Relaxed point defects in CdZn2O3 (Cmc21)

Each is one defect in a periodic cell, named by the atoms that it adds and removes. Nearby atoms may have rearranged, and its site needn't be the most stable one. Unless it was free, the lattice is the bulk crystal's, which may come from another functional.

One Zn vacancy (Cd12O36Zn23, net moment 1.8 μB), relaxed in r2SCAN+rVV10:
71
Lattice="10.088 0 0 -5.044 -8.7243 -5.3038 0 -17.4487 -21.2153" pbc="T T T"
O 0.004 -22.12 -23.454
O 3.186 -22.386 -23.18
O -3.151 -22.235 -23.111
Zn -1.701 -19.382 -21.236
Zn 1.728 -19.408 -21.234
Cd 5.073 -19.398 -21.213
O 0.02 -18.58 -20.768
O 1.837 -21.25 -20.552
O -1.822 -21.215 -20.529
O 3.247 -18.368 -20.549
O 6.877 -18.339 -20.542
Zn -3.347 -18.381 -18.569
Zn 3.322 -18.425 -18.582
Cd 4.857 -15.54 -18.583
Zn 8.208 -15.49 -18.577
Cd 0.017 -18.511 -18.532
O -0.222 -16.396 -18.261
O 5.044 -19.277 -18.137
O 6.723 -16.546 -17.889
O 3.272 -16.701 -17.787
Cd 0.081 -16.338 -16.124
Zn -3.339 -16.471 -15.917
Zn 3.309 -16.491 -15.892
Zn 1.757 -13.617 -15.91
Zn 8.368 -13.621 -15.906
Cd 5.039 -13.507 -15.922
O 5.033 -15.642 -15.42
O 0.011 -12.817 -15.439
O -1.788 -15.469 -15.245
O 1.835 -15.425 -15.164
Zn 3.324 -12.559 -13.264
Zn 6.765 -12.605 -13.283
Cd 0.003 -12.711 -13.216
O 5.037 -13.393 -12.794
O -1.851 -13.692 -12.608
O 1.866 -13.654 -12.578
O 6.886 -10.785 -12.578
O 3.18 -10.734 -12.575
Zn 6.762 -10.653 -10.61
Cd -0.005 -10.613 -10.597
Zn 3.347 -10.607 -10.612
O 5.065 -9.764 -10.166
O -3.204 -12.49 -9.941
O 3.229 -12.445 -9.935
O 1.814 -9.589 -9.942
O 8.264 -9.612 -9.907
Zn -1.69 -9.719 -7.952
Zn 1.711 -9.7 -7.975
Zn 3.361 -6.818 -7.964
Cd 5.076 -9.64 -7.927
Cd -0.002 -6.826 -7.896
Zn 6.751 -6.794 -7.887
O -1.816 -7.886 -7.28
O 1.831 -7.865 -7.301
O 5.048 -7.552 -7.315
Zn -1.722 -7.804 -5.307
Zn 1.725 -7.789 -5.335
Zn 3.307 -4.863 -5.343
Cd 0 -4.78 -5.26
Zn 6.81 -4.844 -5.301
Cd 5.099 -7.632 -4.981
O 0.006 -6.946 -4.896
O 5.048 -4.051 -4.896
O -3.109 -6.647 -4.74
O 3.147 -6.666 -4.633
Cd 5.078 -4.077 -2.663
Zn -1.716 -3.812 -2.668
Zn 1.73 -3.842 -2.672
O 5.06 -1.865 -2.226
O 1.825 -2.018 -1.983
O 8.297 -1.976 -1.99
